Relaxed structures from a DFT study of an O vacancy in a stack of amorphous Al2O3 between Mo(110) electrodes

They can include metastable forms and reference structures, such as a clean host or a free molecule. Learned potentials proposed many of the starting structures, and made any amorphous part.

A periodic cell (Al66Mo80O98), relaxed in r2SCAN:
244
Lattice="10.3305 0 0 -0.961 10.8722 0 0.2817 -0.5914 27.2371" pbc="T T T"
Mo 1.256 0.731 0.03
Mo 8.735 4.194 0.028
Mo 3.193 8.202 0.015
Mo 8.316 9.54 -0.001
Mo 8.936 1.418 0.065
Mo 3.637 2.81 0.075
Mo 6.099 4.96 0.1
Mo 0.82 6.144 0.054
Mo 8.548 6.854 0.065
Mo 5.462 10.555 0.051
Mo 7.027 8.643 2.136
Mo 7.777 0.496 2.199
Mo 5.104 1.177 2.192
Mo 2.487 1.818 2.165
Mo -0.134 2.506 2.202
Mo 7.523 3.172 2.21
Mo 4.886 3.887 2.178
Mo 2.264 4.532 2.187
Mo -0.35 5.171 2.193
Mo 7.301 5.938 2.213
Mo 4.631 6.596 2.209
Mo 1.999 7.227 2.183
Mo -0.631 7.922 2.206
Mo 4.378 9.329 2.161
Mo 1.767 9.967 2.156
Mo -0.859 10.646 2.206
Mo 3.928 0.136 4.405
Mo 1.304 0.777 4.437
Mo 8.974 1.474 4.437
Mo 6.332 2.173 4.416
Mo 3.684 2.841 4.428
Mo 1.059 3.489 4.397
Mo 8.74 4.198 4.427
Mo 6.09 4.881 4.431
Mo 3.454 5.548 4.419
Mo 0.817 6.227 4.407
Mo 8.488 6.927 4.382
Mo 5.837 7.617 4.421
Mo 3.205 8.291 4.423
Mo 0.585 8.945 4.426
Mo 8.247 9.642 4.435
Mo 5.61 10.322 4.408
Mo 5.16 1.125 6.638
Mo 2.271 4.566 6.648
Mo -0.358 5.188 6.577
Mo 7.273 5.885 6.623
Mo 4.666 6.627 6.631
Mo -0.608 7.933 6.632
Mo 7.038 8.65 6.637
Mo -0.864 10.661 6.642
Mo 7.79 0.482 6.674
Mo 2.503 1.831 6.68
Mo -0.126 2.506 6.654
Mo 7.575 3.199 6.665
Mo 4.914 3.856 6.695
Mo 2.011 7.247 6.663
Mo 4.398 9.306 6.654
Mo 1.776 9.953 6.682
Mo 8.54 6.863 8.631
Mo 3.909 0.108 8.826
Mo 9.168 1.469 8.809
Mo 3.75 2.777 8.825
Mo 3.394 5.469 8.76
Mo 5.797 7.582 8.762
Mo 0.531 8.992 8.796
Mo 1.37 0.728 8.914
Mo 6.292 2.119 8.934
Mo 0.985 3.64 8.875
Mo 8.796 4.238 8.863
Mo 6.01 4.955 8.889
Mo 0.706 6.282 8.929
Mo 3.208 8.129 8.887
Mo 5.655 10.402 8.92
Mo 8.269 9.63 8.957
O 7.194 3.713 10.011
O 2.727 4.04 10.236
O 9.824 3.065 10.279
O 1.401 7.709 10.398
O 4.446 7.777 10.799
O 3.983 -0.219 11.01
O 1.175 1.015 11.044
Al 8.391 7.75 11.015
Al 7.849 0.492 11.052
Al 4.993 1.403 11.141
Al 4.456 9.541 11.205
Al 9.487 10.427 11.159
O 5.596 5.066 11.278
Al 6.955 4.015 11.772
Al 5.438 6.693 11.766
O 3.476 1.972 11.913
O 8.029 2.154 11.884
Al 2.614 3.461 11.893
Al 2.549 0.358 11.988
O 7.045 7.384 12.088
Al 0.889 8.022 12.088
Al 9.602 3.181 12.181
O 8.57 4.704 12.187
O 0.523 9.721 12.158
O 9.061 -0.198 12.316
O 9.611 7.301 12.345
O 0.984 3.657 12.552
O 5.882 1.057 12.733
O 4.04 9.504 12.971
O 6.334 3.476 13.389
O 3.292 4.159 13.393
Al 9.016 5.922 13.361
O 5.045 7.079 13.467
O 1.921 7.615 13.529
Al 7.428 2.008 13.584
O 2.965 0.251 13.757
Al 4.772 0.298 13.887
Al 6.795 7.69 13.874
Al 3.658 8.086 13.889
O 9.06 2.811 13.996
Al 7.868 10.137 14
Al 1.611 4.335 14.194
Al 4.798 3.695 14.251
O 0.17 5.594 14.262
O 7.681 6.237 14.511
O 7.719 0.574 14.655
O 9.455 10.517 14.888
Al 1.214 6.816 15.046
Al 1.862 -0.134 15.073
O 4.571 2.126 15.086
O 1.045 3.123 15.286
O 5.192 5.061 15.328
O 2.42 5.577 15.359
O 4.365 10.421 15.362
O 3.776 7.87 15.644
Al 9.581 3.258 15.662
O 1.654 9.35 15.887
Al 3.959 6.123 16.025
Al 6.884 -0.061 16.147
Al 6.847 5.404 16.064
O 7.929 3.886 16.186
O 2.045 1.127 16.292
Al 9.838 -0.055 16.562
Al 3.725 1.615 16.553
O 7.413 9.856 16.602
O 0.461 7.071 16.651
Al 3.492 9.459 16.658
O 9.714 1.719 16.853
O 6.661 6.957 16.918
Al 1.378 2.711 17.087
O 0.209 4.136 17.243
O 6.761 1.298 17.276
Al 0.825 8.655 17.381
O 4.224 0.283 17.555
Al 7.034 3.022 17.557
Al 6.678 8.53 17.623
O 5.186 9.577 17.577
O -0.346 9.973 17.576
O 3.153 2.903 17.674
O 6.048 4.44 17.675
O 3.998 6.149 17.737
Al 0.354 5.726 17.9
O 2.595 8.657 18.097
Al 9.509 1.913 18.647
Al 5.68 0.347 18.657
O 8.272 3.141 18.875
Al 5.268 5.485 18.879
O 0.841 2.311 19.049
O 1.686 6.18 19.008
Al 3.227 7.16 18.977
O 9.413 5.944 19.076
O 9.339 0.262 19.172
O 0.346 8.423 19.19
O 5.488 2.138 19.292
Al 3.917 2.923 19.286
O 7.313 8.566 19.293
Al -0.592 9.928 19.428
Al 2.176 9.64 19.643
Al 8.343 4.739 19.675
O 4.932 7.141 19.732
O 3.92 4.589 19.855
O 1.847 -0.08 20.021
O 3.724 10.302 19.951
O 6.902 0.303 20.058
O 6.663 5.182 20.082
Al 0.82 7.054 20.333
Al 7.365 10.143 20.364
Al 1.529 1.591 20.512
Al 6.412 7.635 20.622
O 2.348 8.157 20.6
O 3.186 2.112 20.711
Al 6.458 1.889 20.898
O 9.004 9.835 21.143
O 9.129 4.6 21.317
Al 3.194 5.02 21.437
Al 4.708 10.09 21.402
O 8.06 2.091 21.489
O 6.253 9.184 21.457
O -0.372 7.471 21.615
O 5.574 3.295 21.652
O 1.893 6.14 21.69
Al 6.139 4.975 21.914
O 7.252 6.618 21.918
O 0.529 2.034 21.955
Al 9.322 3.006 22.107
O 4.576 5.859 22.146
Al 8.956 6.163 22.129
O 5.374 0.854 22.175
Al 4.146 2.417 22.276
Al 2.631 7.719 22.379
O 3.888 8.965 22.51
O 2.896 3.734 22.6
Al -0.482 9.078 22.578
O 1.355 -0.279 23.424
O 1.207 8.309 23.493
O 8.377 8.884 23.643
Al 0.652 1.323 23.656
O 9.245 3.504 23.794
O 6.148 4.732 23.765
O 8.9 6.154 23.876
O 4.354 2.174 24.046
Al 4.769 5.986 23.96
O 5.844 7.417 24.018
O 5.739 10.239 23.994
Al 5.474 0.716 24.088
O 9.268 0.955 24.055
O 3.312 7.145 24.086
Al 7.588 7.333 24.169
Al 4.602 8.784 24.207
Al 2.352 3.94 24.301
Al 7.469 10.287 24.252
O 1.147 5.306 24.46
O 6.705 1.973 24.713
O 1.45 2.482 24.718
Al 1.491 9.818 24.711
O 3.297 10.248 24.704
Al 5.461 3.427 24.86
O 3.89 4.67 24.913
Al 9.72 4.888 24.9
Al 1.655 7.027 24.889
Al 8.448 2.366 24.971
O 7.75 7.437 25.959
O 4.929 8.467 26.032
O 7.511 10.153 26.007
Mo 4.152 -0.363 27.093
Mo 1.276 2.805 27.064
Mo 3.755 4.991 27.124
Mo 0.869 8.388 27.149
Mo 6.562 1.704 27.17
Mo 6.092 7.042 27.212

A periodic cell (Al66Mo80O98), relaxed in r2SCAN:
244
Lattice="10.3305 0 0 -0.961 10.8722 0 0.2817 -0.5914 27.2371" pbc="T T T"
Mo 1.244 0.768 0.033
Mo 8.72 4.234 0.018
Mo 3.194 8.257 0.032
Mo 8.301 9.6 0.043
Mo 8.923 1.462 0.075
Mo 3.626 2.849 0.075
Mo 6.095 4.989 0.1
Mo 0.816 6.181 0.061
Mo 8.552 6.887 0.094
Mo 5.451 10.577 0.06
Mo 7.756 0.526 2.212
Mo 5.084 1.205 2.192
Mo 2.465 1.854 2.174
Mo -0.152 2.538 2.211
Mo 7.508 3.201 2.216
Mo 4.872 3.916 2.186
Mo 2.247 4.559 2.194
Mo -0.362 5.2 2.21
Mo 7.29 5.963 2.229
Mo 4.617 6.619 2.216
Mo 1.985 7.253 2.196
Mo -0.648 7.955 2.228
Mo 7.013 8.673 2.158
Mo 4.367 9.353 2.178
Mo 1.747 10 2.163
Mo -0.88 10.682 2.23
Mo 3.903 0.163 4.418
Mo 1.277 0.808 4.445
Mo 6.311 2.198 4.427
Mo 3.666 2.863 4.431
Mo 1.037 3.52 4.421
Mo 8.717 4.223 4.443
Mo 6.071 4.901 4.438
Mo 3.43 5.57 4.425
Mo 0.79 6.253 4.417
Mo 8.471 6.945 4.404
Mo 5.82 7.636 4.44
Mo 3.178 8.319 4.423
Mo 0.559 8.967 4.446
Mo 5.587 10.349 4.415
Mo 8.95 1.503 4.45
Mo 8.225 9.667 4.455
Mo 5.123 1.148 6.643
Mo 2.237 4.58 6.646
Mo -0.396 5.206 6.609
Mo 4.629 6.661 6.623
Mo 7.01 8.672 6.64
Mo 7.751 0.494 6.688
Mo 2.465 1.854 6.69
Mo -0.162 2.528 6.673
Mo 7.55 3.199 6.683
Mo 4.88 3.876 6.689
Mo 7.265 5.903 6.66
Mo 1.976 7.256 6.667
Mo -0.647 7.947 6.668
Mo 4.367 9.329 6.659
Mo 1.735 9.98 6.676
Mo 9.438 10.683 6.667
Mo 8.479 6.891 8.719
Mo 3.858 0.122 8.824
Mo 9.121 1.502 8.823
Mo 3.73 2.799 8.819
Mo 5.988 5.006 8.812
Mo 3.386 5.462 8.827
Mo 5.769 7.57 8.793
Mo 3.159 8.207 8.822
Mo 0.501 8.999 8.82
Mo 1.331 0.741 8.917
Mo 0.947 3.676 8.904
Mo 8.715 4.236 8.915
Mo 0.69 6.278 8.914
Mo 5.598 10.426 8.905
Mo 6.277 2.188 8.979
Mo 8.217 9.605 8.981
O 7.082 3.834 10.14
O 9.763 3.025 10.326
O 2.705 4.034 10.258
O 1.212 7.638 10.443
O 4.301 7.896 10.602
Al 7.884 0.431 10.98
O 2.964 10.586 11.044
O 1.091 1.052 11.134
Al 4.899 1.339 11.084
Al 9.47 10.411 11.109
Al 7.963 7.856 11.18
Al 4.447 9.539 11.229
Al 5.166 6.472 11.26
O 3.419 1.916 11.889
Al 2.673 3.446 11.902
Al 7.077 3.806 11.931
Al 2.484 0.334 12.012
O 7.879 2.051 11.985
O 5.897 5.071 12.128
Al 0.639 7.987 12.086
Al 9.759 3.068 12.168
O 6.591 7.452 12.212
O 0.457 9.707 12.15
O 9.115 -0.138 12.329
O 8.666 4.484 12.389
O 9.345 7.289 12.384
O 1.066 3.729 12.547
O 5.641 0.895 12.787
O 4.348 6.661 13.001
O 3.956 9.288 12.969
Al 8.991 5.863 13.389
Al 7.018 1.686 13.525
O 3.363 3.989 13.458
Al 6.042 6.245 13.499
O 6.409 3.278 13.636
O 1.623 7.591 13.574
O 2.931 0.223 13.814
Al 3.407 7.86 13.774
Al 4.665 -0.08 13.856
Al 9.4 0.545 13.905
O 9.558 2.309 13.893
Al 1.702 4.259 14.195
Al 4.83 3.604 14.349
O 0.069 5.429 14.354
O 7.583 6.099 14.46
O 7.753 0.561 14.659
O 0.242 -0.22 14.945
O 5.316 5.267 15.052
Al 1.073 6.698 15.053
Al 1.995 -0.091 15.289
O 1.251 3.059 15.34
O 2.426 5.59 15.252
O 4.374 10.416 15.391
O 4.685 2.338 15.498
O 3.877 7.813 15.521
Al 9.811 3.134 15.631
Al 3.961 6.105 15.911
O 8.147 3.752 15.973
Al 7.022 5.258 15.999
O 1.793 9.326 15.953
Al 6.934 -0.209 16.128
O 2.2 1.157 16.493
O 7.46 9.633 16.471
Al 9.835 -0.212 16.598
O 0.45 7.02 16.653
Al 3.534 9.381 16.733
Al 3.862 1.638 16.843
O 9.687 1.595 16.754
O 6.646 6.726 17.128
Al 1.554 2.753 17.238
O 0.334 4.1 17.233
O 6.88 1.141 17.301
Al 7.234 2.878 17.331
O 6.213 4.279 17.353
Al 0.928 8.553 17.441
O 5.261 9.459 17.523
O -0.222 9.901 17.478
O 4.085 5.793 17.587
Al 6.725 8.433 17.609
O 4.334 0.187 17.688
O 3.234 2.902 17.949
Al 0.191 5.699 17.924
O 2.608 8.582 18.203
Al 5.775 5.667 18.405
Al 9.536 1.785 18.53
Al 5.82 0.348 18.724
O 8.989 5.745 18.676
O 8.308 2.978 18.764
O 9.358 0.1 18.966
O 0.804 2.269 19.01
O 1.513 6.177 19.076
Al 3.296 6.286 19.052
O 0.15 8.265 19.117
O 5.47 2.07 19.325
O 7.294 8.506 19.273
Al -0.489 9.889 19.339
Al 3.995 3.03 19.574
O 4.986 6.978 19.551
Al 2.39 9.733 19.624
Al 8.304 4.531 19.669
O 1.931 -0.041 19.77
O 3.496 4.706 19.949
O 6.572 4.916 19.877
O 3.988 10.217 20.003
O 7.111 0.43 20.218
Al 7.444 10.059 20.314
Al 0.891 7.295 20.424
Al 1.494 1.538 20.458
Al 6.336 7.592 20.573
O 3.102 2.065 20.837
Al 6.37 1.97 20.925
O 1.908 8.701 20.966
O 9.096 9.923 21.079
O 9.407 4.736 21.165
O 7.762 2.86 21.448
O 6.333 9.131 21.434
O 5.203 3.33 21.457
Al 4.863 10.134 21.525
Al 3.13 5.099 21.627
O 2.03 6.419 21.65
O 7.221 6.453 21.663
O -0.403 7.523 21.658
Al 6.106 4.868 21.771
O 0.396 2.025 21.858
Al 8.92 6.193 22.048
Al 9.332 3.183 22.054
O 4.621 5.877 22.11
O 5.439 0.912 22.222
Al 3.978 2.442 22.375
Al 2.579 7.956 22.466
O 3.99 8.987 22.532
Al -0.429 9.144 22.555
O 2.773 3.796 22.724
O 1.367 -0.197 23.394
Al 0.602 1.388 23.603
O 6.129 4.634 23.638
O 8.412 8.951 23.633
O 1.2 8.382 23.653
O 9.277 3.568 23.763
O 8.837 6.179 23.809
Al 4.844 5.991 23.899
O 9.216 1.017 23.985
O 5.937 7.409 23.983
O 5.76 10.251 23.964
Al 5.478 0.735 24.127
O 4.331 2.185 24.091
O 3.368 7.202 24.093
Al 7.663 7.421 24.248
Al 4.651 8.766 24.23
Al 7.482 10.336 24.261
Al 2.323 3.992 24.471
O 1.14 5.394 24.468
O 6.706 1.992 24.72
O 1.399 2.5 24.71
O 3.313 10.269 24.712
Al 1.479 9.932 24.758
Al 5.47 3.454 24.862
O 3.935 4.732 24.914
Al 9.705 4.966 24.885
Al 8.446 2.435 24.953
Al 1.731 7.07 24.955
O 7.78 7.498 26.004
O 4.979 8.46 26.029
O 7.51 10.197 26.009
Mo 4.136 -0.325 27.108
Mo 1.253 2.843 27.072
Mo 3.753 5.022 27.133
Mo 6.554 1.734 27.176
Mo 6.096 7.053 27.234
Mo 0.866 8.427 27.205

A periodic cell (Al66Mo80O98), relaxed in r2SCAN:
244
Lattice="10.3305 0 0 -0.961 10.8722 0 0.2817 -0.5914 27.2371" pbc="T T T"
Mo 1.24 0.752 0.031
Mo 8.713 4.215 0.015
Mo 3.194 8.243 0.031
Mo 8.295 9.58 0.043
Mo 8.914 1.448 0.077
Mo 3.625 2.835 0.073
Mo 6.091 4.975 0.102
Mo 0.811 6.167 0.06
Mo 8.547 6.872 0.097
Mo 5.446 10.559 0.058
Mo 7.745 0.509 2.214
Mo 5.081 1.19 2.193
Mo 2.457 1.836 2.167
Mo -0.163 2.522 2.209
Mo 7.501 3.186 2.217
Mo 4.866 3.897 2.189
Mo 2.24 4.543 2.193
Mo -0.372 5.186 2.214
Mo 7.284 5.945 2.232
Mo 4.614 6.6 2.218
Mo 1.979 7.231 2.196
Mo -0.654 7.935 2.229
Mo 7.008 8.657 2.163
Mo 4.361 9.331 2.176
Mo 1.742 9.98 2.16
Mo -0.89 10.667 2.226
Mo 3.895 0.143 4.41
Mo 1.267 0.792 4.432
Mo 6.301 2.183 4.431
Mo 3.655 2.845 4.428
Mo 1.019 3.508 4.421
Mo 6.067 4.88 4.448
Mo 3.42 5.552 4.429
Mo 0.78 6.237 4.424
Mo 8.46 6.929 4.418
Mo 5.815 7.612 4.449
Mo 3.173 8.295 4.42
Mo 0.551 8.948 4.44
Mo 5.579 10.331 4.42
Mo 8.937 1.489 4.452
Mo 8.703 4.21 4.45
Mo 8.215 9.643 4.452
Mo 5.105 1.125 6.639
Mo 2.467 1.846 6.649
Mo 2.233 4.558 6.645
Mo 9.914 5.197 6.635
Mo 4.623 6.636 6.63
Mo 9.426 10.662 6.645
Mo 7.739 0.485 6.688
Mo 10.145 2.527 6.663
Mo 7.54 3.176 6.714
Mo 4.875 3.863 6.696
Mo 7.266 5.891 6.697
Mo 1.96 7.238 6.669
Mo 9.657 7.914 6.693
Mo 6.999 8.658 6.658
Mo 4.349 9.316 6.656
Mo 1.736 9.933 6.655
Mo 1.3 0.687 8.732
Mo 3.713 2.765 8.823
Mo 5.997 4.98 8.844
Mo 3.395 5.448 8.83
Mo 8.445 6.903 8.808
Mo 5.753 7.555 8.792
Mo 3.139 8.173 8.829
Mo 3.814 0.096 8.857
Mo 9.156 1.446 8.881
Mo 0.953 3.645 8.908
Mo 8.724 4.203 8.942
Mo 0.688 6.25 8.883
Mo 0.485 8.961 8.853
Mo 5.538 10.411 8.886
Mo 6.247 2.163 8.993
Mo 8.2 9.572 8.951
O 7.088 3.757 10.174
O 9.804 3.001 10.333
O 2.723 4.056 10.254
O 1.224 7.619 10.431
O 4.302 7.878 10.599
Al 7.784 0.324 10.96
Al 9.459 10.591 11.02
Al 4.79 1.351 11.133
O 2.905 10.61 11.109
Al 4.371 9.54 11.2
Al 5.256 6.523 11.291
Al 7.92 8.348 11.541
O 3.199 1.911 11.809
Al 2.698 3.535 11.92
O 7.97 1.854 12
Al 7.168 3.807 11.959
O 0.436 9.741 12
O 6.059 5.146 12.134
Al 0.635 8.016 12.06
Al 2.344 0.387 12.15
O 0.486 1.128 12.225
Al 9.903 2.917 12.216
O 6.548 7.578 12.312
O 8.003 10.209 12.264
O 8.773 4.412 12.372
O 9.324 7.372 12.421
O 1.108 3.819 12.562
O 5.582 0.988 12.811
O 4.36 6.618 12.991
O 4 9.281 12.957
Al 9.025 5.843 13.344
Al 7.091 1.648 13.546
O 3.426 3.955 13.48
Al 6.079 6.276 13.537
O 1.641 7.65 13.544
Al 9.575 0.533 13.618
O 6.473 3.26 13.602
Al 3.438 7.849 13.748
Al 4.691 -0.097 13.844
O 2.956 0.197 13.842
O 9.432 2.331 13.974
Al 1.715 4.283 14.215
O 0.103 5.483 14.328
Al 4.906 3.594 14.36
O 7.632 6.083 14.457
O 7.827 0.445 14.574
O 0.284 -0.227 14.85
Al 1.09 6.745 15.031
O 5.358 5.27 15.053
O 2.451 5.627 15.22
Al 2.009 -0.098 15.307
O 1.233 3.067 15.328
O 4.396 10.414 15.383
O 4.756 2.358 15.535
O 3.912 7.818 15.496
Al 9.779 3.079 15.617
Al 3.988 6.112 15.898
O 8.147 3.754 16.016
Al 7.062 5.262 16.018
O 1.809 9.317 15.954
Al 6.98 -0.219 16.07
Al 9.835 -0.222 16.456
O 2.22 1.172 16.477
O 7.474 9.604 16.461
O 0.468 7.029 16.642
O 9.699 1.565 16.747
Al 3.554 9.382 16.729
Al 3.882 1.647 16.842
O 6.659 6.728 17.135
Al 1.554 2.755 17.233
O 0.352 4.101 17.243
O 6.907 1.121 17.274
Al 7.211 2.867 17.346
O 6.211 4.285 17.368
Al 0.923 8.567 17.43
O -0.252 9.913 17.43
O 5.274 9.461 17.531
O 4.089 5.808 17.576
Al 6.741 8.436 17.616
O 4.34 0.183 17.671
O 3.24 2.903 17.946
Al 0.206 5.703 17.903
O 2.611 8.579 18.199
Al 5.777 5.672 18.407
Al 9.536 1.761 18.513
Al 5.835 0.314 18.694
O 9.003 5.761 18.66
O 8.31 2.964 18.77
O 9.352 0.107 19.022
O 0.801 2.262 18.997
Al 3.296 6.293 19.042
O 1.514 6.186 19.072
O 0.153 8.285 19.101
O 5.486 2.057 19.297
O 7.302 8.498 19.285
Al -0.502 9.902 19.312
Al 4.01 3.026 19.565
Al 8.321 4.537 19.634
O 4.99 6.974 19.555
Al 2.38 9.727 19.618
O 1.926 -0.041 19.745
O 3.504 4.705 19.932
O 6.592 4.917 19.879
O 3.98 10.207 19.989
O 7.095 0.401 20.226
Al 7.453 10.05 20.333
Al 1.492 1.534 20.44
Al 0.889 7.302 20.409
Al 6.344 7.583 20.579
O 3.103 2.057 20.822
Al 6.37 1.95 20.908
O 1.889 8.713 20.974
O 9.108 9.901 21.09
O 9.392 4.71 21.152
O 5.2 3.318 21.431
O 6.334 9.117 21.448
O 7.746 2.818 21.49
Al 4.862 10.125 21.503
Al 3.138 5.093 21.61
O 2.045 6.421 21.634
O 7.224 6.444 21.677
O -0.397 7.499 21.653
Al 6.116 4.849 21.762
O 0.4 2.012 21.854
Al 9.326 3.159 22.044
Al 8.923 6.171 22.042
O 4.631 5.86 22.105
O 5.424 0.899 22.215
Al 3.982 2.428 22.358
Al 2.579 7.953 22.457
O 3.991 8.981 22.528
Al -0.423 9.126 22.548
O 2.778 3.79 22.71
O 1.37 -0.21 23.401
Al 0.604 1.376 23.595
O 6.128 4.612 23.635
O 8.418 8.932 23.637
O 1.203 8.367 23.656
O 9.285 3.55 23.758
O 8.845 6.159 23.807
Al 4.846 5.974 23.89
O 9.219 1 23.989
O 5.938 7.392 23.985
O 5.76 10.239 23.971
Al 5.475 0.72 24.113
O 4.328 2.175 24.081
O 3.371 7.188 24.088
Al 7.667 7.401 24.24
Al 4.656 8.75 24.223
Al 7.485 10.317 24.26
Al 2.327 3.976 24.452
O 1.144 5.377 24.475
O 6.7 1.974 24.727
O 1.402 2.487 24.708
O 3.311 10.259 24.715
Al 1.479 9.92 24.753
Al 8.443 2.42 24.942
Al 5.465 3.437 24.855
O 3.934 4.718 24.914
Al 9.707 4.946 24.88
Al 1.737 7.056 24.949
O 7.777 7.477 26.001
O 4.977 8.442 26.026
O 7.507 10.181 26.011
Mo 4.133 -0.342 27.103
Mo 1.246 2.827 27.07
Mo 3.75 5.004 27.133
Mo 6.546 1.717 27.173
Mo 6.092 7.033 27.228
Mo 0.859 8.413 27.206
